Relaxed point defects in ScTaHf2Sb4Co4 (P-42m)

Each is one defect in a periodic cell, named by the atoms that it adds and removes. Nearby atoms may have rearranged, and its site needn't be the most stable one. Unless it was free, the lattice is the bulk crystal's, which may come from another functional.

Fe in place of one Co atom (Co35FeHf18Sb36Sc9Ta9, charge -1), relaxed in r2SCAN:
108
Lattice="6.0002 -12.0005 0 12.0005 0 -6.0021 0 6.0002 12.0042" pbc="T T T"
Co 13.557 -4.442 -4.514
Co 10.441 -1.561 -4.512
Hf 12.005 -8.999 -2.998
Sb 15.006 -8.998 -3.001
Hf 9 -5.998 -2.998
Sb 12.001 -5.998 -3.002
Hf 15.001 -5.996 -3.001
Sb 9.001 -3 -3
Hf 12.001 -2.993 -2.998
Sb 6.005 0.001 -3
Hf 9.008 0.001 -2.998
Sb 12.01 0.012 -3.014
Co 10.457 -10.454 -1.497
Co 13.559 -7.552 -1.486
Co 7.548 -7.545 -1.497
Co 10.446 -4.444 -1.486
Co 7.559 -1.558 -1.486
Co 13.554 -1.561 -1.481
Co 10.437 1.552 -1.48
Sc 6.011 -11.99 0.005
Sb 6.006 -9.006 0.006
Ta 8.993 -9.007 0.017
Sb 11.995 -9 0.001
Ta 15 -9 0.002
Sc 6 -6.005 0
Sb 9 -6.007 0.002
Sc 12.001 -5.999 0.004
Sb 15.001 -6 -0.001
Ta 3.003 -2.995 -0.002
Sb 6.001 -3.005 -0.002
Ta 9.001 -3.001 0.003
Sb 12 -3 0
Sb 2.995 0.006 0.005
Sc 5.996 0 0.001
Sb 8.997 -0.002 0
Sc 11.999 0.001 -0.008
Fe 7.568 -10.434 1.483
Co 16.446 -7.553 1.489
Co 4.438 -7.546 1.483
Co 10.461 -7.541 1.506
Co 7.559 -4.443 1.49
Co 13.558 -4.441 1.49
Co 4.455 -1.564 1.483
Co 10.445 -1.556 1.491
Co 7.559 1.555 1.49
Hf 6.01 -9.001 2.994
Sb 8.996 -9.003 2.997
Sb 6 -6.002 3.001
Hf 9.003 -6.001 3.007
Sb 12.004 -5.997 3.004
Hf 15.003 -5.997 3.003
Sb 3.001 -2.995 2.999
Hf 6.002 -3 3.002
Sb 9.001 -3.002 3.004
Hf 12.002 -2.997 3.003
Sb 15 -2.996 3
Hf 2.999 0.012 2.993
Sb 5.998 0 2.999
Hf 9 0.001 3.002
Sb 11.998 0.002 2.995
Hf 5.999 3.003 3.006
Sb 8.999 3.001 3
Hf 12.002 3.002 2.999
Co 13.562 -7.552 4.518
Co 7.564 -7.546 4.525
Co 4.446 -4.442 4.516
Co 10.45 -4.44 4.519
Co 16.439 -4.439 4.507
Co 7.56 -1.555 4.517
Co 13.557 -1.549 4.511
Co 4.454 1.563 4.523
Co 10.446 1.556 4.513
Sb 5.999 -8.999 5.997
Sc 6.004 -5.998 6.004
Sb 9.004 -5.998 6.006
Sc 12.006 -5.997 6.005
Sb 15.005 -5.997 6.003
Ta 3.001 -2.997 6.002
Sb 6.001 -3 6.003
Ta 9.004 -2.997 6.008
Sb 12.005 -2.997 6.004
Ta 15.006 -2.994 6.002
Sb 2.998 0.002 5.997
Sc 6 0.004 6.003
Sb 9.001 0.001 6.002
Sc 12.002 0.005 6.002
Ta 3.004 3.005 6
Sb 6.002 3.002 6.003
Ta 9.003 3.003 6.004
Sb 12.002 3.003 6
Co 7.56 -4.44 7.491
Co 13.561 -4.442 7.491
Co 4.446 -1.552 7.489
Co 10.449 -1.553 7.492
Co 1.556 1.557 7.49
Co 7.558 1.558 7.491
Co 4.453 4.448 7.492
Sb 6.002 -5.999 9.003
Hf 9.006 -5.998 9.009
Hf 6.001 -2.996 9.008
Sb 9.003 -2.999 9.012
Hf 3 0.003 9
Sb 5.999 0.001 9.002
Sb 3.001 3.002 8.998
Hf 6.002 3.002 9.005
Co 4.447 1.557 10.511
Co 1.561 4.439 10.509
Sb 2.999 0.006 12
